Relaxed structures: P-31m CaSb2O6(10-11) on P63mc ZnO(10-10)

2 cells of CaSb2O6(10-11) on 4 of ZnO(10-10), with [1-210] along [0001]; the film is strained by −1.0% and −4.3% in the plane and +2.6% along its normal. The learned potential PET-MAD placed the film on the substrate, for up to three pairs of terminations. DFT then relaxed up to 6 Å on each side of the interface, with the rest of the substrate held and the rest of the film rigid, and the same atoms of each slab alone.

The strained slab of P-31m CaSb2O6(10-11) alone (12 Ca, 72 O and 24 Sb atoms), relaxed in r2SCAN+rVV10:
108
Lattice="0 5.2019 0 -12.9282 0 0 0 0 33.6" pbc="T T F"
O -5.386 2.241 7.106
O -11.85 4.842 7.106
O -9.083 0.536 7.168
O -2.619 3.137 7.168
Sb -10.726 1.108 7.797
O -12.453 2.138 7.803
Sb -4.262 3.708 7.797
O -5.989 4.739 7.803
Ca -1.644 1.29 8.195
Ca -8.109 3.891 8.196
O -3.672 0.276 8.467
O -10.136 2.877 8.467
Sb -5.431 1.183 8.748
Sb -11.895 3.784 8.748
O -7.253 1.833 9.204
O -0.788 4.434 9.204
O -10.987 0.203 9.517
O -4.523 2.804 9.517
O -1.838 2.056 10.447
O -8.302 4.657 10.447
O -5.613 0.412 10.586
O -12.077 3.013 10.586
Sb -7.404 1.116 11.05
Sb -0.94 3.717 11.05
O -9.11 2.08 11.348
O -2.646 4.681 11.348
Ca -11.158 1.145 11.688
Ca -4.693 3.746 11.687
O -0.25 0.141 11.935
O -6.714 2.742 11.935
Sb -1.95 1.118 12.204
Sb -8.414 3.719 12.204
O -3.759 1.8 12.641
O -10.223 4.401 12.641
O -7.507 0.167 12.807
O -1.043 2.768 12.807
O -11.283 2.049 13.898
O -4.819 4.65 13.898
O -2.107 0.416 14.065
O -8.571 3.017 14.065
Sb -3.909 1.103 14.5
Sb -10.373 3.704 14.5
O -5.603 2.075 14.799
O -12.067 4.676 14.799
Ca -7.632 1.107 15.076
Ca -1.168 3.708 15.076
O -9.66 0.141 15.358
O -3.196 2.742 15.358
Sb -11.354 1.115 15.655
Sb -4.89 3.716 15.655
O -0.229 1.8 16.09
O -6.694 4.401 16.09
O -3.977 0.167 16.256
O -10.441 2.768 16.256
O -7.754 2.049 17.347
O -1.29 4.65 17.347
O -11.505 0.416 17.514
O -5.041 3.017 17.514
Sb -0.379 1.103 17.948
Sb -6.843 3.704 17.948
O -2.073 2.075 18.248
O -8.537 4.676 18.248
Ca -4.102 1.107 18.524
Ca -10.566 3.708 18.524
O -6.13 0.141 18.807
O -12.595 2.742 18.807
Sb -7.824 1.115 19.103
Sb -1.36 3.716 19.103
O -9.628 1.8 19.538
O -3.164 4.401 19.538
O -0.447 0.167 19.705
O -6.912 2.768 19.705
O -4.224 2.049 20.796
O -10.688 4.65 20.796
O -7.976 0.416 20.962
O -1.511 3.017 20.962
Sb -9.777 1.103 21.397
Sb -3.313 3.704 21.397
O -11.482 2.076 21.67
O -5.018 4.677 21.67
Ca -0.574 1.078 21.922
Ca -7.038 3.679 21.922
O -2.618 0.142 22.256
O -9.082 2.743 22.256
Sb -4.33 1.103 22.557
Sb -10.794 3.704 22.557
O -6.125 1.806 23.023
O -12.589 4.407 23.023
O -9.892 0.163 23.157
O -3.428 2.764 23.157
O -0.745 2.016 24.099
O -7.209 4.617 24.099
O -4.479 0.383 24.404
O -10.943 2.984 24.404
Sb -6.301 1.036 24.866
Sb -12.765 3.637 24.866
O -8.065 1.945 25.154
O -1.601 4.546 25.154
Ca -10.087 0.917 25.402
Ca -3.623 3.518 25.402
O -12.209 0.088 25.807
Sb -1.014 1.114 25.824
O -5.745 2.689 25.807
Sb -7.478 3.715 25.824
O -2.661 1.687 26.458
O -12.815 2.584 26.516
O -9.125 4.288 26.458
O -6.35 5.185 26.516
